Relaxed structures from a DFT study of the Ni adatom on Si-terminated fluorite NiSi2(311)

They can include metastable forms and reference structures, such as a clean host or a free molecule. Learned potentials proposed many of the starting structures, and made any amorphous part.

The clean face (5 Ni and 12 Si atoms), relaxed in r2SCAN with the first 7 atoms held:
17
Lattice="3.8085 0 0 1.9043 6.3158 0 0 0 24" pbc="T T F"
Si 1.904 0.574 6.5
Si 1.904 5.167 7.312
Ni 3.808 1.148 7.718
Si 3.808 3.445 8.124
Si 1.904 1.722 8.936
Ni 1.904 4.019 9.342
Si 0 0 9.748
Si 3.808 4.542 10.564
Ni 1.904 0.527 10.958
Si 1.904 2.828 11.346
Si 3.808 1.06 12.199
Ni 3.808 3.341 12.525
Si 3.809 5.627 12.982
Si 1.904 3.873 13.882
Ni 1.904 6.192 14.149
Si 3.808 2.236 14.653
Si 1.904 0.579 15.267

A slab (25 Ni and 60 Si atoms), relaxed in r2SCAN with the first 35 atoms held:
85
Lattice="9.5214 -6.3158 0 9.5214 6.3158 0 0 0 24" pbc="T T F"
Si 1.904 0.574 6.5
Si 5.713 0.574 6.5
Si 9.521 0.574 6.5
Si 13.33 0.574 6.5
Si 17.139 0.574 6.5
Si 3.809 -1.148 7.312
Si 7.617 -1.148 7.312
Si 11.426 -1.148 7.312
Si 15.234 -1.148 7.312
Si 9.521 5.167 7.312
Ni 9.521 -5.167 7.718
Ni 3.809 1.148 7.718
Ni 7.617 1.148 7.718
Ni 11.426 1.148 7.718
Ni 15.234 1.148 7.718
Si 5.713 -2.871 8.124
Si 9.521 -2.871 8.124
Si 13.33 -2.871 8.124
Si 7.617 3.445 8.124
Si 11.426 3.445 8.124
Si 7.617 -4.593 8.936
Si 11.426 -4.593 8.936
Si 5.713 1.723 8.936
Si 9.521 1.723 8.936
Si 13.33 1.723 8.936
Ni 3.808 -2.297 9.342
Ni 7.617 -2.297 9.342
Ni 11.426 -2.297 9.342
Ni 15.234 -2.297 9.342
Ni 9.521 4.019 9.342
Si 0 0 9.748
Si 3.808 0 9.748
Si 7.617 0 9.748
Si 11.426 0 9.748
Si 15.234 0 9.748
Si 5.713 -1.786 10.563
Si 9.521 -1.786 10.563
Si 13.33 -1.786 10.563
Si 7.617 4.53 10.563
Si 11.426 4.53 10.563
Ni 1.904 0.52 10.959
Ni 5.713 0.52 10.959
Ni 9.521 0.52 10.959
Ni 13.33 0.52 10.959
Ni 17.139 0.52 10.959
Si 7.617 -3.491 11.348
Si 11.426 -3.491 11.348
Si 5.713 2.825 11.348
Si 9.521 2.825 11.348
Si 13.33 2.825 11.348
Si 9.521 -5.278 12.205
Si 3.809 1.038 12.205
Si 7.617 1.038 12.205
Si 11.426 1.038 12.205
Si 15.234 1.038 12.205
Ni 5.713 -2.991 12.524
Ni 9.521 -2.991 12.524
Ni 13.33 -2.991 12.524
Ni 7.617 3.325 12.524
Ni 11.426 3.325 12.524
Si 1.904 -0.701 12.983
Si 5.713 -0.701 12.983
Si 9.521 -0.701 12.983
Si 13.33 -0.701 12.983
Si 17.139 -0.701 12.983
Si 3.808 -2.47 13.884
Si 7.617 -2.469 13.884
Si 11.426 -2.469 13.884
Si 15.234 -2.469 13.884
Si 9.521 3.846 13.884
Ni 3.809 -0.147 14.151
Ni 7.617 -0.147 14.151
Ni 11.426 -0.147 14.151
Ni 15.234 -0.147 14.151
Ni 9.521 6.169 14.151
Si 9.521 -4.099 14.653
Si 3.809 2.217 14.653
Si 7.617 2.217 14.653
Si 11.426 2.217 14.653
Si 15.234 2.217 14.653
Si 1.904 0.565 15.269
Si 5.713 0.565 15.269
Si 9.521 0.565 15.269
Si 13.33 0.565 15.269
Si 17.139 0.565 15.269

A slab (26 Ni and 60 Si atoms), relaxed in r2SCAN with the first 35 atoms held:
86
Lattice="9.5214 -6.3158 0 9.5214 6.3158 0 0 0 24" pbc="T T F"
Si 1.904 0.574 6.5
Si 5.713 0.574 6.5
Si 9.521 0.574 6.5
Si 13.33 0.574 6.5
Si 17.139 0.574 6.5
Si 3.809 -1.148 7.312
Si 7.617 -1.148 7.312
Si 11.426 -1.148 7.312
Si 15.234 -1.148 7.312
Si 9.521 5.167 7.312
Ni 9.521 -5.167 7.718
Ni 3.809 1.148 7.718
Ni 7.617 1.148 7.718
Ni 11.426 1.148 7.718
Ni 15.234 1.148 7.718
Si 5.713 -2.871 8.124
Si 9.521 -2.871 8.124
Si 13.33 -2.871 8.124
Si 7.617 3.445 8.124
Si 11.426 3.445 8.124
Si 7.617 -4.593 8.936
Si 11.426 -4.593 8.936
Si 5.713 1.723 8.936
Si 9.521 1.723 8.936
Si 13.33 1.723 8.936
Ni 3.808 -2.297 9.342
Ni 7.617 -2.297 9.342
Ni 11.426 -2.297 9.342
Ni 15.234 -2.297 9.342
Ni 9.521 4.019 9.342
Si 0 0 9.748
Si 3.808 0 9.748
Si 7.617 0 9.748
Si 11.426 0 9.748
Si 15.234 0 9.748
Si 13.332 -1.753 10.547
Si 11.426 4.564 10.534
Si 5.713 -1.844 10.63
Si 9.531 -1.764 10.553
Si 7.623 4.539 10.568
Ni 13.301 0.57 10.925
Ni 17.168 0.555 10.929
Ni 1.905 0.54 10.966
Ni 5.704 0.471 10.961
Ni 9.507 0.525 10.983
Si 9.489 2.828 11.327
Si 7.644 -3.472 11.391
Si 11.484 -3.469 11.365
Si 5.737 2.788 11.354
Si 13.333 2.843 11.383
Si 9.535 -5.206 12.216
Si 15.232 0.9 12.17
Si 7.588 1.07 12.2
Si 11.401 1.077 12.22
Si 3.809 1.12 12.278
Ni 11.365 3.358 12.446
Ni 9.602 -2.919 12.501
Ni 13.4 -2.869 12.502
Ni 7.639 3.374 12.58
Ni 5.731 -3.137 12.721
Si 13.194 -0.662 12.897
Si 17.262 -0.672 12.896
Si 5.691 -0.79 12.988
Si 1.839 -0.697 12.98
Si 9.536 -0.67 13.057
Ni 15.236 -0.711 13.826
Si 7.7 -2.411 13.876
Si 13.236 3.799 13.89
Si 9.584 3.937 13.937
Si 11.532 -2.561 14.008
Ni 3.772 -0.29 14.088
Ni 7.552 -0.114 14.139
Ni 19.009 0.004 14.245
Ni 11.436 -0.03 14.261
Ni 3.74 2.082 14.496
Si 9.499 -3.957 14.607
Si 15.2 1.727 14.567
Si 7.757 2.164 14.6
Si 11.379 2.323 14.58
Si 5.627 3.348 14.626
Si 1.977 0.763 15.109
Si 5.58 0.759 15.069
Si 13.526 0.185 15.275
Si 16.915 0.232 15.265
Si 9.454 0.502 15.379
Si 15.243 -1.207 16.221

A slab (26 Ni and 60 Si atoms), relaxed in r2SCAN with the first 35 atoms held:
86
Lattice="9.5214 -6.3158 0 9.5214 6.3158 0 0 0 24" pbc="T T F"
Si 1.904 0.574 6.5
Si 5.713 0.574 6.5
Si 9.521 0.574 6.5
Si 13.33 0.574 6.5
Si 17.139 0.574 6.5
Si 3.809 -1.148 7.312
Si 7.617 -1.148 7.312
Si 11.426 -1.148 7.312
Si 15.234 -1.148 7.312
Si 9.521 5.167 7.312
Ni 9.521 -5.167 7.718
Ni 3.809 1.148 7.718
Ni 7.617 1.148 7.718
Ni 11.426 1.148 7.718
Ni 15.234 1.148 7.718
Si 5.713 -2.871 8.124
Si 9.521 -2.871 8.124
Si 13.33 -2.871 8.124
Si 7.617 3.445 8.124
Si 11.426 3.445 8.124
Si 7.617 -4.593 8.936
Si 11.426 -4.593 8.936
Si 5.713 1.723 8.936
Si 9.521 1.723 8.936
Si 13.33 1.723 8.936
Ni 3.808 -2.297 9.342
Ni 7.617 -2.297 9.342
Ni 11.426 -2.297 9.342
Ni 15.234 -2.297 9.342
Ni 9.521 4.019 9.342
Si 0 0 9.748
Si 3.808 0 9.748
Si 7.617 0 9.748
Si 11.426 0 9.748
Si 15.234 0 9.748
Si 13.329 -1.747 10.522
Si 11.429 4.549 10.543
Si 5.711 -1.789 10.574
Si 9.523 -1.784 10.582
Si 7.616 4.526 10.585
Ni 1.906 0.528 10.947
Ni 5.702 0.522 10.95
Ni 9.515 0.519 10.966
Ni 13.331 0.54 10.957
Ni 17.151 0.523 10.957
Si 9.511 2.828 11.349
Si 13.335 2.833 11.346
Si 7.629 -3.489 11.358
Si 11.41 -3.495 11.351
Si 5.718 2.827 11.365
Si 9.539 -5.261 12.199
Si 7.599 1.047 12.193
Si 15.249 1.012 12.207
Si 11.422 1.073 12.186
Si 3.804 1.079 12.286
Ni 13.314 -2.901 12.425
Ni 5.724 -3.027 12.532
Ni 11.424 3.349 12.49
Ni 9.523 -2.97 12.579
Ni 7.618 3.327 12.569
Si 1.916 -0.695 12.944
Si 5.705 -0.731 12.953
Si 9.501 -0.68 13.02
Si 13.323 -0.673 12.98
Si 17.15 -0.706 12.993
Si 11.511 -2.417 13.809
Si 15.116 -2.599 13.938
Si 7.592 -2.429 13.915
Si 13.328 3.779 13.921
Si 9.557 3.879 13.875
Ni 15.243 -0.208 14.148
Ni 7.557 -0.108 14.141
Ni 9.545 6.195 14.149
Ni 3.822 -0.284 14.151
Ni 11.415 -0.06 14.151
Ni 3.764 2.173 14.496
Si 9.425 -4.121 14.645
Si 15.241 2.158 14.632
Si 11.413 2.26 14.613
Si 7.688 2.218 14.665
Si 5.593 0.912 15.049
Si 1.996 0.535 15.183
Si 17.137 0.516 15.293
Si 9.482 0.553 15.3
Si 13.349 0.574 15.257
Si 11.378 -3.547 15.949

A slab (26 Ni and 60 Si atoms), relaxed in r2SCAN with the first 35 atoms held:
86
Lattice="9.5214 -6.3158 0 9.5214 6.3158 0 0 0 24" pbc="T T F"
Si 1.904 0.574 6.5
Si 5.713 0.574 6.5
Si 9.521 0.574 6.5
Si 13.33 0.574 6.5
Si 17.139 0.574 6.5
Si 3.809 -1.148 7.312
Si 7.617 -1.148 7.312
Si 11.426 -1.148 7.312
Si 15.234 -1.148 7.312
Si 9.521 5.167 7.312
Ni 9.521 -5.167 7.718
Ni 3.809 1.148 7.718
Ni 7.617 1.148 7.718
Ni 11.426 1.148 7.718
Ni 15.234 1.148 7.718
Si 5.713 -2.871 8.124
Si 9.521 -2.871 8.124
Si 13.33 -2.871 8.124
Si 7.617 3.445 8.124
Si 11.426 3.445 8.124
Si 7.617 -4.593 8.936
Si 11.426 -4.593 8.936
Si 5.713 1.723 8.936
Si 9.521 1.723 8.936
Si 13.33 1.723 8.936
Ni 3.808 -2.297 9.342
Ni 7.617 -2.297 9.342
Ni 11.426 -2.297 9.342
Ni 15.234 -2.297 9.342
Ni 9.521 4.019 9.342
Si 0 0 9.748
Si 3.808 0 9.748
Si 7.617 0 9.748
Si 11.426 0 9.748
Si 15.234 0 9.748
Si 11.426 4.554 10.54
Si 5.712 -1.793 10.575
Si 9.52 -1.786 10.558
Si 13.331 -1.786 10.558
Si 7.618 4.523 10.575
Ni 1.904 0.531 10.956
Ni 5.707 0.522 10.956
Ni 9.521 0.515 10.965
Ni 13.33 0.515 10.965
Ni 17.145 0.522 10.956
Si 9.517 2.825 11.344
Si 13.334 2.825 11.344
Si 7.614 -3.489 11.351
Si 11.426 -3.492 11.351
Si 5.716 2.827 11.351
Si 9.527 -5.277 12.219
Si 3.803 1.039 12.219
Si 7.609 1.026 12.205
Si 15.242 1.026 12.205
Si 11.426 1.086 12.182
Ni 9.518 -2.98 12.521
Ni 13.334 -2.98 12.522
Ni 11.426 3.367 12.48
Ni 5.709 -3.01 12.552
Ni 7.621 3.305 12.551
Si 1.904 -0.68 12.973
Si 5.713 -0.711 12.97
Si 9.531 -0.69 12.999
Si 13.32 -0.69 12.999
Si 17.139 -0.711 12.97
Si 11.426 -2.34 13.785
Si 3.785 -2.484 13.886
Si 7.62 -2.479 13.878
Si 15.232 -2.479 13.878
Si 9.545 3.832 13.886
Ni 7.611 -0.177 14.138
Ni 15.24 -0.177 14.137
Ni 3.825 -0.178 14.157
Ni 11.426 -0.022 14.161
Ni 9.505 6.137 14.158
Si 11.426 2.299 14.618
Si 9.398 -4.111 14.67
Si 3.932 2.205 14.67
Si 7.623 2.177 14.675
Si 15.228 2.177 14.676
Si 1.904 0.408 15.293
Si 5.725 0.523 15.273
Si 17.125 0.523 15.273
Si 9.49 0.567 15.282
Si 13.361 0.567 15.282
Ni 11.426 -3.696 15.511

A slab (26 Ni and 60 Si atoms), relaxed in r2SCAN with the first 35 atoms held:
86
Lattice="9.5214 -6.3158 0 9.5214 6.3158 0 0 0 24" pbc="T T F"
Si 1.904 0.574 6.5
Si 5.713 0.574 6.5
Si 9.521 0.574 6.5
Si 13.33 0.574 6.5
Si 17.139 0.574 6.5
Si 3.809 -1.148 7.312
Si 7.617 -1.148 7.312
Si 11.426 -1.148 7.312
Si 15.234 -1.148 7.312
Si 9.521 5.167 7.312
Ni 9.521 -5.167 7.718
Ni 3.809 1.148 7.718
Ni 7.617 1.148 7.718
Ni 11.426 1.148 7.718
Ni 15.234 1.148 7.718
Si 5.713 -2.871 8.124
Si 9.521 -2.871 8.124
Si 13.33 -2.871 8.124
Si 7.617 3.445 8.124
Si 11.426 3.445 8.124
Si 7.617 -4.593 8.936
Si 11.426 -4.593 8.936
Si 5.713 1.723 8.936
Si 9.521 1.723 8.936
Si 13.33 1.723 8.936
Ni 3.808 -2.297 9.342
Ni 7.617 -2.297 9.342
Ni 11.426 -2.297 9.342
Ni 15.234 -2.297 9.342
Ni 9.521 4.019 9.342
Si 0 0 9.748
Si 3.808 0 9.748
Si 7.617 0 9.748
Si 11.426 0 9.748
Si 15.234 0 9.748
Si 13.332 -1.742 10.524
Si 11.425 4.544 10.541
Si 5.707 -1.805 10.592
Si 9.526 -1.766 10.56
Si 7.618 4.538 10.572
Ni 1.903 0.52 10.949
Ni 17.141 0.539 10.94
Ni 5.709 0.505 10.953
Ni 9.518 0.522 10.964
Ni 13.335 0.55 10.959
Si 9.51 2.828 11.336
Si 7.608 -3.477 11.369
Si 11.411 -3.488 11.353
Si 5.725 2.818 11.364
Si 13.334 2.842 11.359
Si 9.521 -5.229 12.154
Si 15.246 0.991 12.236
Si 7.608 1.066 12.18
Si 11.428 1.055 12.204
Si 3.802 1.079 12.256
Ni 13.321 -2.92 12.41
Ni 11.4 3.339 12.472
Ni 5.71 -3.032 12.602
Ni 9.53 -2.927 12.55
Ni 7.629 3.34 12.55
Si 1.9 -0.701 12.976
Si 5.691 -0.711 12.975
Si 13.326 -0.697 12.959
Si 17.162 -0.698 12.955
Si 9.507 -0.649 13.022
Si 11.549 -2.537 13.918
Si 7.577 -2.35 13.874
Si 13.273 3.819 13.92
Si 9.562 3.907 13.877
Si 5.607 3.661 13.951
Ni 15.25 -0.313 14.14
Ni 7.563 -0.048 14.141
Ni 9.527 6.28 14.117
Ni 3.797 -0.248 14.153
Ni 11.436 -0.11 14.182
Ni 3.764 2.162 14.462
Si 9.347 -3.95 14.563
Si 11.435 2.248 14.586
Si 15.241 2.099 14.693
Si 7.711 2.269 14.672
Si 5.613 0.923 15.036
Si 1.984 0.845 15.074
Si 13.394 0.478 15.258
Si 17.079 0.474 15.265
Si 9.506 0.576 15.306
Si 9.571 -5.259 16.476

A slab (26 Ni and 60 Si atoms), relaxed in r2SCAN with the first 35 atoms held:
86
Lattice="9.5214 -6.3158 0 9.5214 6.3158 0 0 0 24" pbc="T T F"
Si 1.904 0.574 6.5
Si 5.713 0.574 6.5
Si 9.521 0.574 6.5
Si 13.33 0.574 6.5
Si 17.139 0.574 6.5
Si 3.809 -1.148 7.312
Si 7.617 -1.148 7.312
Si 11.426 -1.148 7.312
Si 15.234 -1.148 7.312
Si 9.521 5.167 7.312
Ni 9.521 -5.167 7.718
Ni 3.809 1.148 7.718
Ni 7.617 1.148 7.718
Ni 11.426 1.148 7.718
Ni 15.234 1.148 7.718
Si 5.713 -2.871 8.124
Si 9.521 -2.871 8.124
Si 13.33 -2.871 8.124
Si 7.617 3.445 8.124
Si 11.426 3.445 8.124
Si 7.617 -4.593 8.936
Si 11.426 -4.593 8.936
Si 5.713 1.723 8.936
Si 9.521 1.723 8.936
Si 13.33 1.723 8.936
Ni 3.808 -2.297 9.342
Ni 7.617 -2.297 9.342
Ni 11.426 -2.297 9.342
Ni 15.234 -2.297 9.342
Ni 9.521 4.019 9.342
Si 0 0 9.748
Si 3.808 0 9.748
Si 7.617 0 9.748
Si 11.426 0 9.748
Si 15.234 0 9.748
Si 7.614 4.555 10.536
Si 5.715 -1.785 10.593
Si 9.514 -1.769 10.561
Si 13.338 -1.774 10.565
Si 11.426 4.525 10.596
Ni 1.907 0.512 10.945
Ni 13.331 0.562 10.94
Ni 5.716 0.507 10.955
Ni 9.521 0.539 10.965
Ni 17.13 0.52 10.964
Si 7.596 -3.493 11.337
Si 11.421 -3.514 11.332
Si 5.713 2.818 11.352
Si 9.541 2.847 11.363
Si 13.316 2.859 11.391
Si 9.525 -5.277 12.185
Si 3.82 1.016 12.198
Si 15.241 1.025 12.236
Si 7.592 1.09 12.202
Si 11.428 1.09 12.19
Ni 5.728 -3.008 12.539
Ni 9.489 -3.001 12.515
Ni 13.33 -3.012 12.517
Ni 7.619 3.388 12.461
Ni 11.408 3.361 12.637
Si 13.348 -0.665 12.877
Si 1.897 -0.653 13.005
Si 9.53 -0.69 12.965
Si 17.147 -0.675 13.017
Si 5.728 -0.676 13.066
Si 11.354 -2.411 13.667
Si 3.864 -2.441 13.938
Si 7.609 -2.405 13.919
Si 9.453 3.894 13.913
Si 5.805 3.76 13.99
Ni 11.462 -0.155 14.051
Ni 3.788 -0.146 14.148
Ni 7.699 -0.072 14.126
Ni 15.204 -0.227 14.188
Ni 9.517 6.267 14.188
Si 9.46 -4.048 14.637
Si 3.879 2.07 14.612
Si 15.203 2.162 14.648
Si 7.695 2.275 14.573
Si 11.451 2.131 14.743
Ni 13.225 -1.915 14.854
Si 9.588 0.519 15.286
Si 13.296 0.521 15.309
Si 17.102 0.552 15.33
Si 1.953 0.51 15.367
Si 11.438 -3.427 15.957

A slab (26 Ni and 60 Si atoms), relaxed in r2SCAN with the first 35 atoms held:
86
Lattice="9.5214 -6.3158 0 9.5214 6.3158 0 0 0 24" pbc="T T F"
Si 1.904 0.574 6.5
Si 5.713 0.574 6.5
Si 9.521 0.574 6.5
Si 13.33 0.574 6.5
Si 17.139 0.574 6.5
Si 3.809 -1.148 7.312
Si 7.617 -1.148 7.312
Si 11.426 -1.148 7.312
Si 15.234 -1.148 7.312
Si 9.521 5.167 7.312
Ni 9.521 -5.167 7.718
Ni 3.809 1.148 7.718
Ni 7.617 1.148 7.718
Ni 11.426 1.148 7.718
Ni 15.234 1.148 7.718
Si 5.713 -2.871 8.124
Si 9.521 -2.871 8.124
Si 13.33 -2.871 8.124
Si 7.617 3.445 8.124
Si 11.426 3.445 8.124
Si 7.617 -4.593 8.936
Si 11.426 -4.593 8.936
Si 5.713 1.723 8.936
Si 9.521 1.723 8.936
Si 13.33 1.723 8.936
Ni 3.808 -2.297 9.342
Ni 7.617 -2.297 9.342
Ni 11.426 -2.297 9.342
Ni 15.234 -2.297 9.342
Ni 9.521 4.019 9.342
Si 0 0 9.748
Si 3.808 0 9.748
Si 7.617 0 9.748
Si 11.426 0 9.748
Si 15.234 0 9.748
Si 9.52 -1.776 10.549
Si 7.619 4.539 10.549
Si 5.715 -1.796 10.578
Si 13.33 -1.795 10.582
Si 11.424 4.519 10.578
Ni 13.33 0.556 10.926
Ni 1.899 0.509 10.962
Ni 5.718 0.509 10.962
Ni 9.525 0.521 10.967
Ni 17.135 0.521 10.967
Si 7.601 -3.49 11.34
Si 9.538 2.826 11.34
Si 11.426 -3.5 11.356
Si 5.713 2.816 11.356
Si 13.33 2.847 11.368
Si 9.519 -5.266 12.203
Si 3.808 1.015 12.206
Si 11.427 1.034 12.217
Si 15.233 1.034 12.217
Si 7.619 1.05 12.203
Ni 9.501 -2.978 12.482
Ni 7.639 3.338 12.483
Ni 5.724 -2.998 12.569
Ni 13.33 -3.039 12.55
Ni 11.415 3.318 12.569
Si 13.33 -0.652 12.845
Si 1.895 -0.699 13.001
Si 5.721 -0.699 13.001
Si 9.516 -0.699 12.994
Si 17.144 -0.699 12.994
Si 3.809 -2.487 13.918
Si 11.314 -2.523 13.906
Si 7.637 -2.45 13.895
Si 5.824 3.793 13.905
Si 9.502 3.866 13.895
Ni 3.808 -0.185 14.14
Ni 11.441 -0.195 14.135
Ni 15.218 -0.196 14.135
Ni 7.626 -0.094 14.182
Ni 9.512 6.223 14.182
Si 9.492 -4.064 14.626
Si 7.646 2.251 14.626
Si 11.474 2.162 14.698
Si 15.185 2.161 14.697
Ni 13.329 -1.843 14.754
Si 3.807 2.129 14.772
Si 13.33 0.482 15.324
Si 1.924 0.56 15.284
Si 5.692 0.561 15.283
Si 9.563 0.571 15.297
Si 17.096 0.571 15.297

A slab (26 Ni and 60 Si atoms), relaxed in r2SCAN with the first 35 atoms held:
86
Lattice="9.5214 -6.3158 0 9.5214 6.3158 0 0 0 24" pbc="T T F"
Si 1.904 0.574 6.5
Si 5.713 0.574 6.5
Si 9.521 0.574 6.5
Si 13.33 0.574 6.5
Si 17.139 0.574 6.5
Si 3.809 -1.148 7.312
Si 7.617 -1.148 7.312
Si 11.426 -1.148 7.312
Si 15.234 -1.148 7.312
Si 9.521 5.167 7.312
Ni 9.521 -5.167 7.718
Ni 3.809 1.148 7.718
Ni 7.617 1.148 7.718
Ni 11.426 1.148 7.718
Ni 15.234 1.148 7.718
Si 5.713 -2.871 8.124
Si 9.521 -2.871 8.124
Si 13.33 -2.871 8.124
Si 7.617 3.445 8.124
Si 11.426 3.445 8.124
Si 7.617 -4.593 8.936
Si 11.426 -4.593 8.936
Si 5.713 1.723 8.936
Si 9.521 1.723 8.936
Si 13.33 1.723 8.936
Ni 3.808 -2.297 9.342
Ni 7.617 -2.297 9.342
Ni 11.426 -2.297 9.342
Ni 15.234 -2.297 9.342
Ni 9.521 4.019 9.342
Si 0 0 9.748
Si 3.808 0 9.748
Si 7.617 0 9.748
Si 11.426 0 9.748
Si 15.234 0 9.748
Si 13.33 -1.762 10.539
Si 5.714 -1.785 10.557
Si 9.522 -1.794 10.576
Si 7.616 4.522 10.576
Si 11.425 4.53 10.558
Ni 1.905 0.515 10.965
Ni 5.713 0.515 10.965
Ni 9.527 0.522 10.956
Ni 13.33 0.531 10.957
Ni 17.132 0.522 10.956
Si 11.422 -3.491 11.345
Si 5.717 2.825 11.344
Si 7.621 -3.489 11.351
Si 9.518 2.827 11.351
Si 13.33 2.824 11.351
Si 9.514 -5.29 12.205
Si 7.625 1.026 12.205
Si 11.431 1.039 12.218
Si 15.229 1.04 12.219
Si 3.809 1.086 12.181
Ni 5.716 -2.979 12.519
Ni 13.331 -2.948 12.479
Ni 11.422 3.335 12.522
Ni 9.525 -3.012 12.554
Ni 7.613 3.305 12.553
Si 1.915 -0.691 12.999
Si 5.703 -0.691 12.999
Si 9.521 -0.711 12.97
Si 13.33 -0.679 12.974
Si 17.138 -0.711 12.97
Si 3.809 -2.34 13.785
Si 7.613 -2.479 13.878
Si 11.45 -2.484 13.885
Si 15.211 -2.483 13.886
Si 9.524 3.836 13.878
Ni 7.623 -0.178 14.138
Ni 9.516 6.136 14.136
Ni 11.409 -0.179 14.156
Ni 15.251 -0.176 14.159
Ni 3.809 -0.021 14.16
Si 3.809 2.3 14.617
Si 9.529 -4.142 14.679
Si 7.611 2.176 14.677
Si 11.302 2.204 14.671
Si 15.358 2.208 14.667
Si 13.328 0.407 15.293
Si 9.509 0.522 15.273
Si 17.153 0.523 15.272
Si 1.873 0.565 15.282
Si 5.744 0.568 15.282
Ni 13.331 2.619 15.511

A slab (26 Ni and 60 Si atoms), relaxed in r2SCAN with the first 35 atoms held:
86
Lattice="9.5214 -6.3158 0 9.5214 6.3158 0 0 0 24" pbc="T T F"
Si 1.904 0.574 6.5
Si 5.713 0.574 6.5
Si 9.521 0.574 6.5
Si 13.33 0.574 6.5
Si 17.139 0.574 6.5
Si 3.809 -1.148 7.312
Si 7.617 -1.148 7.312
Si 11.426 -1.148 7.312
Si 15.234 -1.148 7.312
Si 9.521 5.167 7.312
Ni 9.521 -5.167 7.718
Ni 3.809 1.148 7.718
Ni 7.617 1.148 7.718
Ni 11.426 1.148 7.718
Ni 15.234 1.148 7.718
Si 5.713 -2.871 8.124
Si 9.521 -2.871 8.124
Si 13.33 -2.871 8.124
Si 7.617 3.445 8.124
Si 11.426 3.445 8.124
Si 7.617 -4.593 8.936
Si 11.426 -4.593 8.936
Si 5.713 1.723 8.936
Si 9.521 1.723 8.936
Si 13.33 1.723 8.936
Ni 3.808 -2.297 9.342
Ni 7.617 -2.297 9.342
Ni 11.426 -2.297 9.342
Ni 15.234 -2.297 9.342
Ni 9.521 4.019 9.342
Si 0 0 9.748
Si 3.808 0 9.748
Si 7.617 0 9.748
Si 11.426 0 9.748
Si 15.234 0 9.748
Si 13.33 -1.746 10.504
Si 5.713 -1.8 10.59
Si 9.521 -1.769 10.56
Si 7.618 4.546 10.56
Si 11.426 4.516 10.589
Ni 13.33 0.584 10.929
Ni 1.897 0.495 10.961
Ni 5.72 0.496 10.961
Ni 9.531 0.529 10.971
Ni 17.129 0.529 10.971
Si 11.398 -3.515 11.328
Si 5.741 2.801 11.328
Si 7.598 -3.479 11.353
Si 9.541 2.837 11.353
Si 13.33 2.863 11.389
Si 9.512 -5.244 12.192
Si 11.439 1.008 12.243
Si 15.221 1.008 12.243
Si 3.809 1.072 12.229
Si 7.627 1.072 12.192
Ni 13.33 -2.964 12.365
Ni 9.502 -2.961 12.508
Ni 7.637 3.355 12.508
Ni 5.726 -3.002 12.603
Ni 11.413 3.314 12.603
Si 13.33 -0.712 12.817
Si 1.899 -0.679 13.023
Si 5.718 -0.68 13.023
Si 9.534 -0.686 13.011
Si 17.126 -0.686 13.011
Si 11.451 -2.684 13.87
Si 3.808 -2.405 13.914
Si 7.636 -2.353 13.878
Si 5.688 3.631 13.87
Si 9.503 3.963 13.878
Ni 11.525 -0.337 14.151
Ni 15.135 -0.338 14.151
Ni 3.809 -0.111 14.152
Ni 7.621 -0.022 14.175
Ni 9.518 6.295 14.175
Ni 3.809 2.372 14.591
Si 9.366 -4.028 14.656
Si 11.432 2.086 14.653
Si 15.229 2.085 14.653
Si 7.773 2.287 14.657
Si 1.973 0.984 15.102
Si 5.645 0.985 15.102
Si 13.33 -1.621 15.321
Si 9.611 0.526 15.295
Si 17.049 0.525 15.295
Si 13.33 0.801 15.533

A slab (26 Ni and 60 Si atoms), relaxed in r2SCAN with the first 35 atoms held:
86
Lattice="9.5214 -6.3158 0 9.5214 6.3158 0 0 0 24" pbc="T T F"
Si 1.904 0.574 6.5
Si 5.713 0.574 6.5
Si 9.521 0.574 6.5
Si 13.33 0.574 6.5
Si 17.139 0.574 6.5
Si 3.809 -1.148 7.312
Si 7.617 -1.148 7.312
Si 11.426 -1.148 7.312
Si 15.234 -1.148 7.312
Si 9.521 5.167 7.312
Ni 9.521 -5.167 7.718
Ni 3.809 1.148 7.718
Ni 7.617 1.148 7.718
Ni 11.426 1.148 7.718
Ni 15.234 1.148 7.718
Si 5.713 -2.871 8.124
Si 9.521 -2.871 8.124
Si 13.33 -2.871 8.124
Si 7.617 3.445 8.124
Si 11.426 3.445 8.124
Si 7.617 -4.593 8.936
Si 11.426 -4.593 8.936
Si 5.713 1.723 8.936
Si 9.521 1.723 8.936
Si 13.33 1.723 8.936
Ni 3.808 -2.297 9.342
Ni 7.617 -2.297 9.342
Ni 11.426 -2.297 9.342
Ni 15.234 -2.297 9.342
Ni 9.521 4.019 9.342
Si 0 0 9.748
Si 3.808 0 9.748
Si 7.617 0 9.748
Si 11.426 0 9.748
Si 15.234 0 9.748
Si 13.33 -1.746 10.507
Si 5.708 -1.776 10.562
Si 9.524 -1.791 10.593
Si 7.615 4.525 10.593
Si 11.431 4.54 10.562
Ni 13.33 0.539 10.946
Ni 1.901 0.524 10.95
Ni 5.716 0.524 10.95
Ni 9.511 0.52 10.966
Ni 17.149 0.52 10.966
Si 13.33 2.828 11.335
Si 7.627 -3.491 11.358
Si 11.399 -3.484 11.357
Si 5.74 2.832 11.357
Si 9.511 2.825 11.358
Si 9.533 -5.257 12.204
Si 11.425 1.026 12.201
Si 15.235 1.026 12.202
Si 7.606 1.059 12.204
Si 3.809 1.074 12.262
Ni 13.33 -2.91 12.379
Ni 5.708 -3.008 12.502
Ni 11.431 3.308 12.501
Ni 9.512 -2.979 12.599
Ni 7.626 3.337 12.599
Si 1.926 -0.716 12.956
Si 5.692 -0.716 12.956
Si 9.484 -0.693 13.008
Si 13.33 -0.695 12.959
Si 17.176 -0.693 13.008
Si 11.556 -2.577 13.924
Si 15.104 -2.577 13.924
Si 3.808 -2.517 13.911
Si 7.554 -2.397 13.884
Si 9.585 3.919 13.884
Ni 3.809 -0.263 14.142
Ni 11.414 -0.178 14.15
Ni 15.246 -0.178 14.151
Ni 7.553 -0.093 14.154
Ni 9.586 6.223 14.154
Ni 3.809 2.221 14.425
Si 11.416 2.187 14.603
Si 15.244 2.187 14.604
Si 9.402 -4.082 14.71
Si 7.738 2.234 14.711
Si 1.994 0.96 15.072
Si 5.624 0.961 15.072
Si 13.33 0.539 15.238
Si 9.512 0.525 15.284
Si 17.149 0.525 15.284
Si 3.809 0.809 16.506
